Relaxed structures: Fm-3m CaS(100) on P4/nmm TmOI(001)

5 cells of CaS(100) on 5 of TmOI(001), with [03-1] along [120]; the film is strained by −4.1% and −4.1% in the plane and +1.4% along its normal. The learned potential PET-MAD placed the film on the substrate, for up to three pairs of terminations. DFT then relaxed up to 6 Å on each side of the interface, with the rest of the substrate held and the rest of the film rigid, and the same atoms of each slab alone.

The interface (35 Ca, 20 I, 20 O, 35 S and 20 Tm atoms), relaxed in r2SCAN+rVV10:
130
Lattice="3.8527 7.7054 0 -7.7054 3.8527 0 0 0 50.4" pbc="T T F"
I -5.78 3.851 7.095
I -1.927 3.851 7.095
I 1.925 3.851 7.095
I -1.927 7.704 7.095
I 1.925 7.704 7.095
Tm 0.001 1.924 9.015
Tm -3.852 5.777 9.015
Tm 0.001 5.777 9.015
Tm -3.852 9.63 9.015
Tm 0.001 9.63 9.015
O -1.926 1.925 10.13
O -7.704 3.851 10.13
O -3.851 3.851 10.13
O 0.001 3.851 10.13
O -5.778 5.777 10.13
O -1.926 5.777 10.13
O 1.927 5.778 10.13
O -3.851 7.704 10.13
O 0.001 7.704 10.13
O -1.926 9.63 10.13
Tm -5.779 3.853 11.242
Tm -1.926 3.853 11.242
Tm 1.926 3.853 11.242
Tm -1.926 7.705 11.242
Tm 1.926 7.705 11.242
I -3.853 1.926 13.134
I 0 1.926 13.134
I -3.853 5.779 13.134
I 0 5.779 13.134
I -3.853 9.632 13.134
I -5.779 3.853 16.372
I -1.926 3.853 16.372
I 1.926 3.853 16.372
I -1.926 7.705 16.372
I 1.926 7.705 16.372
Tm 0 1.93 18.264
Tm -3.849 5.779 18.263
Tm 0.001 5.781 18.275
Tm -3.855 9.633 18.266
Tm -0.001 9.63 18.266
O -0.001 0 19.319
O -1.926 1.927 19.323
O -3.85 3.853 19.317
O 0 3.855 19.334
O -5.779 5.781 19.313
O -1.925 5.781 19.334
O 1.926 5.78 19.338
O -3.852 7.707 19.321
O 0.002 7.706 19.34
O -1.925 9.631 19.322
Tm -1.931 3.85 20.383
Tm -5.778 3.856 20.378
Tm -5.774 7.699 20.383
Tm -1.932 7.71 20.385
Tm 1.934 7.712 20.385
I 0.003 1.9 22.265
I -3.836 1.958 22.28
I -3.882 5.788 22.262
I -0.009 5.776 22.323
I -3.827 9.623 22.279
S -5.977 3.678 25.91
S -0.589 2.909 25.974
Ca -3.282 3.288 26.037
S 2.496 5.211 25.96
Ca -0.197 5.602 26.026
S -2.889 5.99 25.984
Ca -5.591 6.371 26.04
Ca 2.885 7.913 26.042
S 0.19 8.294 25.969
Ca -2.51 8.686 26.041
Ca -0.585 2.908 28.849
Ca -5.976 3.676 28.84
Ca 2.497 5.215 28.846
Ca 0.188 8.297 28.848
S -3.283 3.29 28.867
S -0.196 5.602 28.872
Ca -2.892 5.988 28.851
S -5.592 6.37 28.867
S 2.888 7.913 28.866
S -2.509 8.688 28.867
S -0.582 2.905 31.734
Ca -3.279 3.291 31.734
S -5.976 3.676 31.734
S 2.501 5.217 31.734
Ca -0.196 5.602 31.734
S -2.893 5.988 31.734
Ca -5.59 6.373 31.734
Ca 2.886 7.914 31.734
S 0.189 8.299 31.734
Ca -2.508 8.684 31.734
Ca -0.582 2.905 34.617
S -3.279 3.291 34.617
Ca -5.976 3.676 34.617
Ca 2.501 5.217 34.617
S -0.196 5.602 34.617
Ca -2.893 5.988 34.617
S -5.59 6.373 34.617
S 2.886 7.914 34.617
Ca 0.189 8.299 34.617
S -2.508 8.684 34.617
S -0.582 2.905 37.499
Ca -3.279 3.291 37.499
S -5.976 3.676 37.499
S 2.501 5.217 37.499
Ca -0.196 5.602 37.499
S -2.893 5.988 37.499
Ca -5.59 6.373 37.499
Ca 2.886 7.914 37.499
S 0.189 8.299 37.499
Ca -2.508 8.684 37.499
Ca -0.577 2.906 40.39
S -3.274 3.292 40.358
Ca -5.971 3.676 40.39
Ca 2.506 5.218 40.39
S -0.192 5.603 40.358
Ca -2.888 5.988 40.39
S -5.586 6.374 40.358
S 2.89 7.915 40.358
Ca 0.194 8.3 40.39
S -2.504 8.685 40.358
Ca -3.273 3.289 43.194
Ca -0.191 5.601 43.194
Ca -5.585 6.372 43.194
Ca 2.891 7.913 43.194
Ca -2.502 8.683 43.194
S -0.576 2.905 43.284
S -5.97 3.676 43.284
S 2.506 5.217 43.284
S -2.888 5.987 43.284
S 0.195 8.299 43.284

The strained slab of Fm-3m CaS(100) alone (35 Ca and 35 S atoms), relaxed in r2SCAN+rVV10:
70
Lattice="3.8527 7.7054 0 -7.7054 3.8527 0 0 0 30.72" pbc="T T F"
S -0.579 2.908 6.69
S -5.973 3.678 6.69
S 2.503 5.22 6.69
S -2.891 5.99 6.69
S 0.191 8.302 6.69
Ca -3.276 3.293 6.788
Ca -0.194 5.605 6.788
Ca -5.588 6.375 6.788
Ca 2.888 7.917 6.788
Ca -2.506 8.687 6.788
Ca -0.581 2.909 9.586
S -3.278 3.294 9.608
Ca -5.975 3.679 9.586
Ca 2.501 5.22 9.586
S -0.196 5.606 9.608
Ca -2.893 5.991 9.586
S -5.589 6.376 9.608
S 2.886 7.917 9.608
Ca 0.19 8.302 9.586
S -2.507 8.688 9.608
S -0.583 2.91 12.474
Ca -3.279 3.295 12.474
S -5.976 3.68 12.474
S 2.5 5.221 12.474
Ca -0.197 5.607 12.474
S -2.894 5.992 12.474
Ca -5.591 6.377 12.474
Ca 2.885 7.918 12.474
S 0.188 8.303 12.474
Ca -2.509 8.689 12.474
Ca -0.583 2.91 15.357
S -3.279 3.295 15.357
Ca -5.976 3.68 15.357
Ca 2.5 5.221 15.357
S -0.197 5.607 15.357
Ca -2.894 5.992 15.357
S -5.591 6.377 15.357
S 2.885 7.918 15.357
Ca 0.188 8.303 15.357
S -2.509 8.689 15.357
S -0.583 2.91 18.239
Ca -3.279 3.295 18.239
S -5.976 3.68 18.239
S 2.5 5.221 18.239
Ca -0.197 5.607 18.239
S -2.894 5.992 18.239
Ca -5.591 6.377 18.239
Ca 2.885 7.918 18.239
S 0.188 8.303 18.239
Ca -2.509 8.689 18.239
Ca -0.577 2.91 21.13
S -3.275 3.296 21.098
Ca -5.971 3.681 21.13
Ca 2.505 5.222 21.13
S -0.193 5.607 21.098
Ca -2.889 5.992 21.13
S -5.587 6.378 21.098
S 2.889 7.919 21.098
Ca 0.193 8.304 21.13
S -2.505 8.69 21.098
Ca -3.274 3.294 23.934
Ca -0.192 5.605 23.934
Ca -5.585 6.376 23.934
Ca 2.89 7.917 23.934
Ca -2.503 8.688 23.934
S -0.577 2.909 24.024
S -5.971 3.68 24.024
S 2.506 5.221 24.024
S -2.888 5.992 24.024
S 0.194 8.303 24.024
